Relaxed surfaces of HgC3N2H6Cl2 (Fddd)

Miller indices refer to the conventional cell with roughly a = 7.5 Å, b = 10.8 Å, c = 31.7 Å. A slab's termination, or an adsorbate's site, needn't be the most stable one. Unless it was free, the lattice is the bulk crystal's, which may come from another functional.

A (113) slab (24 C, 16 Cl, 48 H, 8 Hg and 16 N atoms), relaxed in r2SCAN+rVV10:
112
Lattice="6.5315 0 0 0.1287 18.0988 0 0 0 24.9379" pbc="T T F"
Cl 4.699 8.784 7.209
H 5.037 2.141 7.637
H 6.13 3.546 7.643
N 0.545 1.673 7.697
H 1.968 3.202 7.853
Cl 0.843 14.483 7.895
H 6.06 18.024 7.851
H 2.599 1.541 8.025
H 1.286 17.793 8.01
C 5.961 2.548 8.052
C 0.319 0.349 8.257
C 1.772 2.214 8.268
H 0.905 10.616 8.342
Cl 3.197 5.339 8.578
H 1.907 8.463 8.697
H 3.275 10.423 8.716
Cl 4.004 16.636 8.971
Hg 4.954 7.763 9.28
Hg 2.632 13.894 9.263
C 0.752 10.719 9.417
N 5.814 2.66 9.523
H 6.403 11.34 9.598
N 0.19 0.407 9.739
H 4.686 0.897 9.659
N 1.686 2.331 9.745
H 0.713 4.194 9.656
C 1.744 8.564 9.772
C 3.108 10.527 9.789
N 0.545 9.383 10.006
N 1.929 11.375 10.021
H 2.266 0.327 10.054
C 5.609 1.311 10.071
C 0.539 3.202 10.075
H 1.596 7.577 10.214
H 3.975 11.004 10.248
C 1.433 0.987 10.302
N 2.938 9.188 10.378
Hg 5.906 16.14 10.363
Hg 3.748 3.996 10.478
Cl 4.632 13.45 10.451
Cl 5.543 6.391 11.105
H 5.526 1.388 11.155
H 0.448 3.281 11.16
H 1.331 1.072 11.387
C 0.359 9.529 11.452
C 1.717 11.499 11.472
Cl 1.314 15.2 11.462
H 6.007 10.141 11.635
H 0.833 12.114 11.655
C 2.714 9.342 11.83
H 0.22 8.538 11.886
H 2.589 11.976 11.922
N 1.518 10.174 12.097
Cl 2.131 5.75 12.334
H 2.571 8.352 12.267
H 3.581 9.829 12.28
Cl 4.271 3.015 12.604
H 3.832 0.413 12.671
H 2.95 17.035 12.658
N 5.013 16.69 12.841
H 3.942 14.888 13.016
H 6.183 0.227 13.052
C 3.817 17.522 13.107
H 5.699 14.75 13.283
H 0.525 16.723 13.302
Cl 5.217 11.664 13.476
C 4.815 15.365 13.466
C 6.173 17.335 13.486
H 5.072 7.693 13.551
Cl 0.859 2.374 13.833
H 5.955 5.484 13.778
H 0.877 7.377 13.783
Hg 2.654 4.769 14.46
Cl 1.9 13.414 14.487
C 4.97 7.778 14.636
Hg 0.625 10.724 14.575
N 3.594 17.676 14.56
H 4.807 1.188 14.724
H 2.557 15.86 14.69
C 5.864 5.563 14.863
C 0.793 7.455 14.867
H 4.137 8.438 14.883
N 4.603 15.488 14.917
N 5.986 17.481 14.932
C 3.423 16.337 15.149
C 4.659 0.201 15.166
N 4.717 6.434 15.193
N 6.213 8.358 15.199
H 5.69 4.571 15.282
H 1.716 7.868 15.279
H 0.129 15.524 15.34
N 0.589 6.105 15.415
C 5.78 16.144 15.521
Hg 1.449 1.003 15.657
Hg 3.899 12.97 15.675
Cl 2.527 10.228 15.967
H 4.495 0.302 16.241
H 3.256 16.441 16.222
Cl 3.206 3.426 16.359
H 5.627 16.248 16.596
C 4.631 6.551 16.67
C 6.084 8.416 16.681
C 0.442 6.217 16.886
H 3.804 7.224 16.912
H 5.246 9.071 16.928
Cl 5.689 12.381 17.043
H 4.435 5.563 17.084
H 0.472 8.839 17.087
N 5.858 7.092 17.241
H 0.273 5.219 17.294
H 1.366 6.624 17.3
Cl 1.832 18.08 17.729

A (013) slab (36 C, 24 Cl, 72 H, 12 Hg and 24 N atoms), relaxed in r2SCAN+rVV10:
168
Lattice="7.4673 0 0 0 22.3962 0 0 0 25.8282" pbc="T T F"
H 0.747 0.227 7.193
H 0.81 2.613 7.167
H 6.72 11.425 7.193
H 6.657 13.811 7.167
C 1.324 2.603 8.131
C 6.143 13.802 8.131
C 1.266 0.23 8.153
N 2.136 1.397 8.235
H 6.395 1.465 8.156
H 1.963 3.482 8.208
H 5.601 10.521 8.248
C 6.201 11.428 8.153
N 5.331 12.595 8.235
H 1.072 12.663 8.156
H 5.504 14.68 8.208
H 1.866 21.719 8.248
Cl 2.772 9.578 8.258
Cl 4.695 20.776 8.258
Cl 1.21 5.986 8.536
Cl 6.258 17.184 8.536
C 6.912 1.467 9.117
C 0.555 12.665 9.117
N 0.249 0.237 9.233
N 0.301 2.669 9.208
Hg 6.598 5.117 9.196
Hg 0.759 8.885 9.229
N 7.218 11.436 9.233
N 7.166 13.867 9.208
Hg 0.869 16.315 9.196
Hg 6.708 20.083 9.229
C 2.813 1.389 9.526
C 4.654 12.587 9.526
H 3.402 0.473 9.61
H 3.467 2.257 9.608
Cl 4.337 4.647 9.557
H 4.066 11.671 9.61
H 4.001 13.455 9.608
Cl 3.13 15.845 9.557
Cl 6.015 8.165 9.654
Cl 1.453 19.364 9.654
H 6.176 1.497 9.924
H 1.291 12.695 9.924
C 0.941 0.265 10.523
C 1.008 2.654 10.5
C 6.526 11.463 10.523
C 6.459 13.852 10.5
N 1.831 1.434 10.644
H 1.658 3.53 10.561
H 5.928 10.555 10.622
N 5.636 12.632 10.644
H 5.81 14.728 10.561
H 1.539 21.753 10.622
H 3.35 7.549 10.819
H 3.365 9.916 10.828
H 4.117 18.747 10.819
H 4.102 21.114 10.828
H 0.202 0.31 11.324
H 0.281 2.687 11.315
H 7.266 11.508 11.324
H 7.186 13.885 11.315
H 2.093 6.663 11.722
C 2.724 7.554 11.715
N 1.865 8.754 11.698
C 2.734 9.942 11.718
H 2.113 10.839 11.704
H 5.375 17.861 11.722
C 4.744 18.752 11.715
N 5.602 19.952 11.698
C 4.734 21.14 11.718
H 5.354 22.037 11.704
Cl 6.841 5.501 12.022
H 5.053 8.752 12.019
Cl 0.626 16.699 12.022
H 2.415 19.95 12.019
Cl 5.075 2.058 12.51
Cl 2.392 13.256 12.51
Hg 4.637 5.007 12.872
N 3.588 7.542 12.913
H 0.4 7.865 12.908
C 1.027 8.759 12.914
C 4.428 8.759 12.914
H 0.4 9.653 12.92
N 3.588 9.977 12.916
Hg 2.83 16.205 12.872
N 3.879 18.74 12.913
H 7.067 19.063 12.908
C 3.039 19.957 12.914
C 6.44 19.957 12.914
H 7.067 20.851 12.92
N 3.879 21.175 12.916
Hg 2.83 1.314 12.957
Hg 4.637 12.512 12.957
Cl 2.392 4.263 13.319
Cl 5.075 15.461 13.319
Cl 0.626 0.819 13.806
H 5.053 8.767 13.809
Cl 6.841 12.018 13.806
H 2.415 19.965 13.809
H 2.113 6.679 14.124
C 2.734 7.577 14.111
N 1.865 8.765 14.131
C 2.724 9.964 14.114
H 2.093 10.855 14.106
H 5.354 17.877 14.124
C 4.734 18.775 14.111
N 5.602 19.963 14.131
C 4.744 21.162 14.114
H 5.375 22.053 14.106
H 7.186 3.633 14.513
H 7.266 6.011 14.504
H 0.281 14.831 14.513
H 0.202 17.209 14.504
H 3.365 7.602 15
H 3.35 9.969 15.009
H 4.102 18.8 15
H 4.117 21.168 15.009
N 5.636 4.887 15.184
H 5.928 6.963 15.206
N 1.831 16.085 15.184
H 1.539 18.161 15.206
H 5.81 2.791 15.267
C 6.459 3.666 15.328
C 6.526 6.056 15.306
H 1.658 13.989 15.267
C 1.008 14.864 15.328
C 0.941 17.254 15.306
H 1.291 4.823 15.904
H 6.176 16.021 15.904
H 4.001 4.064 16.22
H 4.066 5.847 16.218
Cl 6.015 9.353 16.174
H 3.467 15.262 16.22
H 3.402 17.045 16.218
Cl 1.453 20.551 16.174
Cl 3.13 1.673 16.272
C 4.654 4.932 16.302
Cl 4.337 12.871 16.272
C 2.813 16.13 16.302
Hg 0.869 1.203 16.632
N 7.166 3.652 16.62
N 7.218 6.083 16.595
Hg 0.759 8.633 16.599
Hg 6.598 12.401 16.632
N 0.301 14.85 16.62
N 0.249 17.281 16.595
Hg 6.708 19.831 16.599
C 0.555 4.853 16.711
C 6.912 16.051 16.711
Cl 6.258 0.334 17.292
Cl 1.21 11.532 17.292
H 5.504 2.839 17.62
N 5.331 4.924 17.593
H 5.601 6.997 17.581
Cl 2.772 7.94 17.57
H 1.963 14.037 17.62
N 2.136 16.122 17.593
H 1.866 18.195 17.581
Cl 4.695 19.139 17.57
C 6.143 3.717 17.698
H 1.072 4.855 17.673
C 6.201 6.091 17.675
C 1.324 14.915 17.698
H 6.395 16.053 17.673
C 1.266 17.289 17.675
H 6.72 6.094 18.636
H 0.747 17.292 18.636
H 6.657 3.707 18.661
H 0.81 14.906 18.661

A (010) slab (24 C, 16 Cl, 48 H, 8 Hg and 16 N atoms), relaxed in r2SCAN+rVV10:
112
Lattice="7.4673 0 0 -3.7336 15.5917 0 0 0 26.7921" pbc="T T F"
H 3.312 3.17 7.228
H 2.288 4.625 7.228
C 2.8 3.898 7.86
Cl 4.67 8.853 8.4
Cl -2.803 14.535 8.4
N 1.807 3.195 8.683
N 3.793 4.601 8.683
H 3.018 1.497 8.905
H 4.992 2.894 8.91
H 0.609 4.902 8.91
H 2.582 6.299 8.905
C 2.502 2.229 9.527
C 4.472 3.627 9.529
C 1.129 4.168 9.529
C 3.099 5.567 9.527
Hg -0.793 9.086 9.528
Hg 2.66 14.301 9.528
H 4.034 11.066 9.785
H -2.167 12.321 9.785
Cl 1.469 9.111 10.081
Cl 0.398 14.277 10.081
H 1.785 1.709 10.165
H 0.404 3.651 10.161
H 5.197 4.145 10.161
H 3.815 6.087 10.165
N 3.507 2.904 10.399
N 2.094 4.892 10.399
C -2.8 11.694 10.413
Cl 6.702 1.148 11.042
Cl -1.101 6.648 11.042
C 2.8 3.898 11.221
N -1.949 10.825 11.247
N 3.816 12.563 11.247
H 4.015 9.372 11.466
H 2.332 11.089 11.473
H -0.465 12.298 11.473
H -2.149 14.015 11.466
H 2.077 3.373 11.85
H 3.523 4.423 11.85
Hg 4.519 1.317 12.091
Hg 1.081 6.479 12.091
C 4.65 9.994 12.1
C -1.1 11.674 12.102
C 2.966 11.713 12.102
C -2.783 13.393 12.1
H -0.313 3.256 12.382
H 5.913 4.54 12.382
H -2.197 9.356 12.733
H -0.485 11.028 12.731
H 2.352 12.36 12.731
H 4.064 14.032 12.733
Cl 2.297 0.986 13.014
C -0.933 3.898 13.008
Cl 3.303 6.81 13.014
N 3.795 10.838 12.962
N -1.928 12.55 12.962
N 5.662 3.042 13.83
N -0.061 4.754 13.83
Cl 0.431 8.781 13.778
C -2.8 11.694 13.784
Cl 1.436 14.606 13.778
H -0.33 1.56 14.06
H 1.381 3.232 14.061
H 4.219 4.564 14.061
H 5.931 6.236 14.06
H -2.179 11.052 14.41
H 4.046 12.336 14.41
C 6.517 2.199 14.692
C 0.767 3.878 14.69
C 4.833 3.918 14.69
C -0.916 5.597 14.692
Hg 2.653 9.113 14.701
Hg -0.786 14.274 14.701
H 0.21 11.169 14.942
H 1.656 12.218 14.942
H 5.882 1.577 15.326
H 4.199 3.293 15.319
H 1.402 4.502 15.319
H -0.282 6.219 15.326
N -0.083 3.029 15.545
N 5.683 4.767 15.545
C 0.933 11.694 15.571
Cl 4.835 8.943 15.75
Cl -2.968 14.444 15.75
C -0.933 3.898 16.379
N 1.64 10.7 16.394
N 0.227 12.687 16.394
H -0.082 9.505 16.627
H -1.463 11.447 16.631
H 3.33 11.94 16.631
H 1.948 13.883 16.627
Cl 3.336 1.315 16.711
Cl 2.265 6.481 16.711
H 5.9 3.27 17.007
H -0.3 4.525 17.007
Hg 1.074 1.29 17.264
Hg 4.527 6.505 17.264
C 0.635 10.025 17.265
C 2.605 11.423 17.264
C -0.738 11.964 17.264
C 1.232 13.363 17.265
H 1.152 9.292 17.887
H 3.125 10.689 17.882
H -1.258 12.698 17.882
H 0.715 14.095 17.887
N -0.059 10.991 18.109
N 1.926 12.397 18.109
Cl 6.537 1.057 18.392
Cl -0.936 6.739 18.392
C 0.933 11.694 18.932
H 1.445 10.966 19.564
H 0.421 12.421 19.564

A (115) slab (36 C, 24 Cl, 72 H, 12 Hg and 24 N atoms), relaxed in r2SCAN+rVV10:
168
Lattice="6.5315 0 0 2.3917 21.8569 0 0 0 31.2161" pbc="T T F"
Cl 4.592 7.778 7.185
H 1.939 7.151 8.57
H 7.453 9.322 8.695
Hg 5.006 6.355 8.96
H 3.285 9.06 9.082
Cl 7.38 13.221 9.183
C 1.749 6.997 9.635
H 1.597 5.934 9.838
C 7.271 9.173 9.76
N 7.062 7.733 10.017
C 3.087 8.909 10.144
H 6.378 9.729 10.055
H 7.833 16.466 10.143
H 6.073 16.714 10.058
Cl 5.476 4.545 10.322
N 7.204 18.456 10.33
N 2.916 7.471 10.399
Hg 2.633 12.322 10.37
H 5.162 18.905 10.404
N 1.892 9.678 10.53
C 6.993 17.031 10.55
H 2.731 18.266 10.6
H 3.932 9.271 10.73
H 6.244 20.275 10.746
Cl 4.021 15.083 10.808
H 8.618 19.912 10.848
C 6.087 19.206 10.898
C 8.433 18.85 11.007
Cl 4.632 11.617 11.407
Cl 2.221 3.529 11.545
C 6.839 7.539 11.455
H 6.698 6.472 11.642
C 2.653 7.277 11.838
H 5.944 8.087 11.753
H 2.504 6.211 12.025
C 1.643 9.458 11.963
Hg 5.925 14.244 11.997
N 6.878 16.722 12.001
H 4.839 17.199 12.063
Cl 3.335 21.778 12.085
N 1.443 8.023 12.255
H 7.28 10.009 12.262
H 2.425 16.585 12.269
H 3.502 7.644 12.416
N 5.953 18.951 12.353
H 2.5 9.82 12.535
N 8.36 18.598 12.468
C 5.764 17.506 12.554
C 8.121 17.155 12.678
Cl 7.873 13.104 12.819
H 7.375 20.418 12.849
H 6.105 2.969 12.92
C 7.211 19.351 13.012
H 5.144 5.147 13.091
Hg 2.616 2.11 13.35
H 0.962 4.833 13.395
H 5.692 17.315 13.625
Hg 3.885 20.001 13.59
H 8.03 16.969 13.751
Cl 5.1 9.167 13.883
C 5.944 2.812 13.99
H 7.129 19.16 14.084
H 5.781 1.75 14.186
C 4.989 5.004 14.163
H 3.948 12.349 14.326
N 4.761 3.571 14.42
C 0.811 4.69 14.467
H 4.122 5.579 14.495
H 5.702 12.125 14.544
H 2.991 14.538 14.498
N 5.048 14.125 14.583
N 0.618 3.255 14.722
Hg 7.041 8.021 14.746
Cl 3.299 0.365 14.781
N 6.181 5.483 14.901
C 4.829 12.693 14.87
H 4.028 15.952 14.856
H 1.69 5.033 15.013
H 7.09 14.004 15.027
C 3.869 14.889 15.045
H 6.382 15.638 15.165
Cl 1.779 10.697 15.327
C 6.221 14.575 15.355
Cl 4.385 18.525 15.415
Cl 8.807 21.283 15.801
C 4.579 3.376 15.862
Cl 2.49 7.254 15.89
H 4.418 2.313 16.052
C 0.4 3.062 16.171
H 3.71 3.947 16.19
H 2.578 12.918 16.203
C 5.971 5.258 16.346
N 4.619 12.468 16.315
H 0.241 1.999 16.36
Cl 7.501 17.586 16.435
Hg 3.759 9.93 16.47
N 3.651 14.696 16.495
N 5.752 3.826 16.633
H 1.277 3.413 16.718
H 5.098 5.826 16.672
H 6.678 12.372 16.721
C 3.458 13.261 16.75
N 6.039 14.38 16.796
H 6.852 5.602 16.89
H 5.019 16.201 17.03
C 5.811 12.947 17.053
H 6.062 20.648 17.132
C 4.856 15.139 17.226
Cl 5.701 8.784 17.333
H 2.77 0.982 17.465
H 5.108 0.636 17.591
Hg 2.775 19.807 17.626
H 3.307 13.118 17.821
Hg 8.184 15.841 17.866
H 5.657 12.804 18.125
C 5.98 20.457 18.205
H 4.695 14.982 18.296
Cl 2.927 4.847 18.397
H 5.817 19.39 18.367
C 2.679 0.796 18.538
C 5.036 0.445 18.662
H 1.769 8.131 18.681
N 4.832 21.21 18.748
H 7.298 10.307 18.8
H 1.844 1.366 18.947
N 7.238 20.857 18.863
H 3.52 7.942 18.954
N 2.825 9.928 18.961
Cl 3.325 18.03 19.131
H 5.961 0.752 19.154
N 3.923 1.229 19.216
Hg 4.876 3.707 19.219
H 1.765 11.74 19.191
C 2.625 8.493 19.253
C 1.616 10.674 19.378
H 4.856 9.864 19.464
H 4.102 11.479 19.574
Cl 2.047 14.422 19.671
Cl 6.168 6.334 19.809
C 3.961 10.412 19.761
C 4.759 20.958 20.209
C 7.105 20.602 20.318
Cl 6.779 2.868 20.408
H 4.574 19.896 20.368
H 6.868 8.68 20.486
H 6.947 19.533 20.47
H 3.929 21.542 20.616
C 3.807 0.92 20.666
N 2.376 8.273 20.686
Hg 1.635 5.629 20.846
N 1.352 10.48 20.817
H 8.03 20.903 20.812
Cl 5.325 13.406 20.894
N 5.987 21.352 20.886
H 2.967 1.485 21.073
C 1.182 9.042 21.072
H 4.728 1.237 21.158
H 4.422 8.222 21.161
N 3.738 10.218 21.199
H 2.672 12.017 21.378
C 3.529 8.778 21.456
C 2.519 10.954 21.581
Cl 3.42 4.73 22.033
H 0.983 8.891 22.134
Hg 5.794 11.596 22.256
H 3.347 8.629 22.521
H 2.33 10.8 22.646
Cl 6.209 10.173 24.031

A (001) slab (12 C, 8 Cl, 24 H, 4 Hg and 8 N atoms), relaxed in r2SCAN+rVV10:
56
Lattice="6.5315 0 0 -2.263 6.127 0 0 0 27.568" pbc="T T F"
Cl -0.05 3.769 6.951
Cl 3.187 5.422 6.951
Hg -0.566 1.532 7.259
H 2.869 0.652 7.556
H 2.531 2.411 7.556
C 2.7 1.532 8.182
N 1.506 1.305 9.016
N 3.894 1.758 9.016
H 1.149 3.353 9.239
H 3.496 3.807 9.238
H -0.359 5.383 9.238
H 1.988 5.837 9.239
C 1.74 0.127 9.877
C 4.088 0.582 9.876
C 1.312 2.481 9.876
C 3.66 2.936 9.877
H 4.961 0.747 10.509
H 0.439 2.317 10.509
H 4.531 3.1 10.514
H -1.394 6.09 10.514
N 2.923 0.336 10.739
N 2.477 2.728 10.739
C 2.7 1.532 11.575
H 1.824 1.369 12.207
H 3.576 1.695 12.207
Hg 1.569 4.595 12.492
Cl -0.392 3.241 12.698
Cl 3.529 5.949 12.698
Cl 2.874 3.241 14.87
Cl 0.263 5.949 14.87
Hg -1.697 4.595 15.076
H 5.089 1.369 15.361
H 0.311 1.695 15.361
C -0.566 1.532 15.993
N 6.188 0.336 16.829
N -0.788 2.728 16.829
H 1.695 0.747 17.059
H 3.705 2.317 17.059
H 1.266 3.1 17.054
H 1.872 6.09 17.054
C 5.006 0.127 17.691
C 0.822 0.582 17.692
C 4.578 2.481 17.692
C 0.394 2.936 17.691
H 4.415 3.353 18.329
H 0.23 3.807 18.33
H 2.907 5.383 18.33
H -1.278 5.837 18.329
N 4.772 1.305 18.552
N 0.628 1.758 18.552
C -0.566 1.532 19.386
H 6.135 0.652 20.012
H -0.735 2.411 20.012
Hg 2.7 1.532 20.309
Cl 3.216 3.769 20.617
Cl -0.079 5.422 20.617

A (011) slab (36 C, 24 Cl, 72 H, 12 Hg and 24 N atoms), relaxed in r2SCAN+rVV10:
168
Lattice="7.4673 0 0 0 16.487 0 0 0 29.0929" pbc="T T F"
Cl 6.476 1.947 6.95
Cl 4.725 10.191 6.95
H 4.355 6.424 7.137
H 6.846 14.667 7.137
H 5.479 7.698 7.67
H 5.722 15.942 7.67
Hg 1.033 1.343 7.876
Hg 2.7 9.587 7.876
C 4.872 6.854 7.997
C 6.329 15.097 7.997
H 4.38 4.282 8.2
H 6.821 12.525 8.2
Cl 3.299 1.172 8.357
Cl 0.435 9.416 8.357
H 2.52 5.774 8.56
N 5.725 5.838 8.605
H 1.214 14.017 8.56
N 5.476 14.082 8.605
N 3.853 7.355 8.958
N 7.348 15.599 8.958
C 4.898 4.725 9.052
C 6.303 12.969 9.052
C 3.038 6.211 9.416
H 7.031 7.252 9.438
C 0.696 14.455 9.416
H 4.17 15.496 9.438
H 5.527 3.965 9.517
H 5.674 12.208 9.517
H 6.013 0.515 9.773
C 6.408 6.417 9.756
H 5.187 8.758 9.773
C 4.793 14.66 9.756
N 3.884 5.174 10.044
N 7.317 13.418 10.044
H 2.305 6.57 10.143
C 4.567 7.928 10.115
H 1.429 14.813 10.143
C 6.634 16.171 10.115
Cl 0.771 3.099 10.199
H 7.028 5.649 10.224
Cl 2.963 11.343 10.199
H 4.173 13.893 10.224
H 7.358 0.048 10.848
N 5.431 6.916 10.759
H 3.843 8.291 10.848
N 5.77 15.159 10.759
Hg 2.94 2.927 11.183
C 4.585 5.788 11.18
Hg 0.794 11.171 11.183
C 6.616 14.031 11.18
H 5.216 5.033 11.651
H 5.985 13.276 11.651
Cl 5.174 2.459 11.871
H 3.85 6.157 11.898
Cl 6.027 10.702 11.871
H 7.351 14.4 11.898
Cl 2.509 0.096 12.021
Cl 1.225 8.34 12.021
H 0.33 4.666 12.164
H 3.404 12.91 12.164
H 1.585 5.873 12.56
H 2.149 14.116 12.56
Hg 6.467 7.856 12.889
Hg 4.734 16.1 12.889
C 0.962 5.069 12.956
C 2.772 13.313 12.956
H 0.339 2.522 13.194
H 3.395 10.766 13.194
N 1.827 3.987 13.455
N 1.907 12.231 13.455
H 6.106 4.127 13.746
H 5.095 12.37 13.746
Cl 4.221 7.807 13.848
Cl 6.98 16.051 13.848
C 0.966 2.916 13.996
N 0.103 5.621 14.015
C 2.768 11.16 13.996
N 3.631 13.865 14.015
H 3.29 5.334 14.16
H 0.443 13.577 14.16
H 1.594 2.115 14.391
H 2.139 10.359 14.391
C 2.666 4.526 14.546
C 6.731 4.526 14.546
C 1.068 12.77 14.546
C 4.47 12.77 14.546
H 1.594 6.937 14.702
H 2.139 15.181 14.702
H 3.29 3.719 14.933
H 0.443 11.962 14.933
N 0.103 3.431 15.078
C 0.966 6.136 15.097
N 3.631 11.675 15.078
C 2.768 14.38 15.097
Cl 4.221 1.245 15.245
Cl 6.98 9.489 15.245
H 6.106 4.926 15.347
H 5.095 13.169 15.347
N 1.827 5.065 15.638
N 1.907 13.309 15.638
H 0.339 6.53 15.899
H 3.395 14.774 15.899
C 0.962 3.983 16.137
C 2.772 12.227 16.137
Hg 6.467 1.196 16.204
Hg 4.734 9.44 16.204
H 1.585 3.18 16.533
H 2.149 11.423 16.533
H 0.33 4.386 16.929
H 3.404 12.63 16.929
Cl 1.225 0.713 17.072
Cl 2.509 8.956 17.072
H 3.85 2.895 17.195
Cl 5.174 6.594 17.222
H 7.351 11.139 17.195
Cl 6.027 14.837 17.222
H 5.216 4.02 17.441
H 5.985 12.263 17.441
C 4.585 3.264 17.913
Hg 2.94 6.125 17.91
C 6.616 11.508 17.913
Hg 0.794 14.369 17.91
H 3.843 0.761 18.245
H 7.358 9.005 18.245
N 5.431 2.136 18.334
N 5.77 10.38 18.334
H 7.028 3.403 18.869
Cl 0.771 5.953 18.894
H 4.173 11.647 18.869
Cl 2.963 14.197 18.894
C 4.567 1.125 18.978
H 2.305 2.483 18.95
N 3.884 3.878 19.049
C 6.634 9.368 18.978
H 1.429 10.726 18.95
N 7.317 12.121 19.049
H 5.187 0.294 19.319
C 6.408 2.636 19.337
H 6.013 8.537 19.319
C 4.793 10.879 19.337
H 5.527 5.088 19.575
H 5.674 13.331 19.575
H 7.031 1.8 19.654
C 3.038 2.841 19.677
H 4.17 10.044 19.654
C 0.696 11.085 19.677
C 4.898 4.327 20.041
C 6.303 12.571 20.041
N 3.853 1.697 20.135
N 7.348 9.941 20.135
N 5.725 3.214 20.488
H 2.52 3.279 20.533
H 1.214 11.522 20.533
N 5.476 11.458 20.488
Cl 3.299 7.88 20.735
Cl 0.435 16.124 20.735
H 4.38 4.771 20.893
H 6.821 13.014 20.893
C 4.872 2.199 21.095
C 6.329 10.442 21.095
Hg 1.033 7.709 21.217
Hg 2.7 15.953 21.217
H 5.479 1.354 21.422
H 5.722 9.598 21.422
H 4.355 2.629 21.955
H 6.846 10.872 21.955
Cl 6.476 7.105 22.143
Cl 4.725 15.348 22.143

A (111) slab (24 C, 16 Cl, 48 H, 8 Hg and 16 N atoms), relaxed in r2SCAN+rVV10 with the first 47 atoms held:
112
Lattice="6.5315 0 0 -2.1343 15.8898 0 0 0 28.2568" pbc="T T F"
C 6.149 2.238 11.423
H 0.492 1.587 11.458
H 0.248 12.551 11.464
C 4.523 10.108 11.805
H 3.648 10.759 11.771
H 1.758 15.685 11.764
C 4.77 0.385 12.038
H 4.929 4.509 11.954
H 3.514 15.626 12.068
C 0.342 10.024 12.232
N -0.842 10.91 12.203
N 3.575 2.942 12.32
H 4.369 9.319 12.542
H 1.216 10.619 12.506
Cl 3.227 7.085 12.586
N 5.965 2.858 12.744
C 4.77 3.721 12.693
Hg 1.504 4.614 12.869
H 2.517 1.278 13.03
H 0.184 9.231 12.966
Cl 2.808 12.727 13.082
C 3.391 1.868 13.308
N 4.558 0.975 13.373
Cl -0.457 14.85 13.499
C 5.742 1.784 13.735
H 4.611 4.171 13.676
H 0.084 1.129 13.764
Cl -0.219 6.794 14.066
H 3.238 2.319 14.289
Hg 4.77 12.263 14.372
H 2.824 8.924 14.526
H 5.584 2.24 14.714
Hg 1.504 14.791 14.869
H 5.171 8.845 14.951
Cl 2.096 4.371 15.175
C 2.666 9.381 15.505
H 1.793 10.036 15.477
H 3.797 6.994 15.565
Cl 0.2 12.205 15.741
C 5.017 9.297 15.932
N 3.85 10.189 15.868
H -0.64 9.887 16.21
Cl 3.466 14.328 16.158
H 1.693 1.934 16.275
Hg 0.373 6.551 16.372
C 3.638 7.444 16.547
N 2.443 8.307 16.496
Cl -1.406 13.569 6.843
Cl 4.001 0.547 7.397
Cl 2.339 7.952 8.093
Hg 0.376 13.499 8.301
H 5.093 10.106 8.513
Hg 5.783 0.045 8.767
H 0.927 10.027 8.94
C 4.937 10.558 9.494
H 4.064 11.211 9.454
H -0.467 8.177 9.558
Cl 2.326 13.476 9.613
C 0.758 10.478 9.919
N -0.411 11.367 9.855
Cl -0.94 15.475 10.004
H 1.629 11.068 10.205
H 3.96 3.106 10.256
Hg 2.599 7.729 10.394
C -0.629 8.628 10.539
N 4.713 9.491 10.488
Cl 0.93 5.228 10.627
H 2.925 1.732 10.717
H -0.224 3.021 10.682
N 0.571 9.404 10.911
N 4.981 1.435 11.029
C 3.801 2.32 10.997
C -0.627 11.958 11.186
H -1.506 12.605 11.153
H -0.786 7.843 11.282
H 3.973 1.894 16.622
Cl 5.188 4.107 16.613
H 0.659 0.519 16.674
N 4.841 8.215 16.913
N 2.722 0.256 16.994
C 1.519 1.117 16.977
C 3.648 10.766 17.218
H 2.773 11.419 17.19
H 3.478 6.655 17.284
H 4.765 0.496 17.396
C 3.861 1.108 17.37
H 4.53 11.357 17.472
C 2.277 8.942 17.83
H 1.409 9.606 17.785
H -0.44 14.487 17.775
H 2.556 3.336 17.913
H 1.319 14.485 18.048
C 0.421 15.105 18.039
C 4.613 8.834 18.237
N 3.448 9.72 18.215
N 1.27 1.718 18.304
H -1.033 9.412 18.512
Cl 0.939 5.927 18.617
H 2.099 8.159 18.566
N 3.672 1.731 18.683
C 2.447 2.543 18.656
Hg 5.786 3.401 18.802
H 0.299 0.003 19.026
H 4.457 8.043 18.972
C 1.149 0.631 19.306
N 0.216 15.697 19.356
H 2.287 2.985 19.642
H 4.401 0.049 19.711
C 3.495 0.659 19.686
H 0.962 1.083 20.281
H 3.345 1.117 20.664
Cl 6.046 3.175 21.112
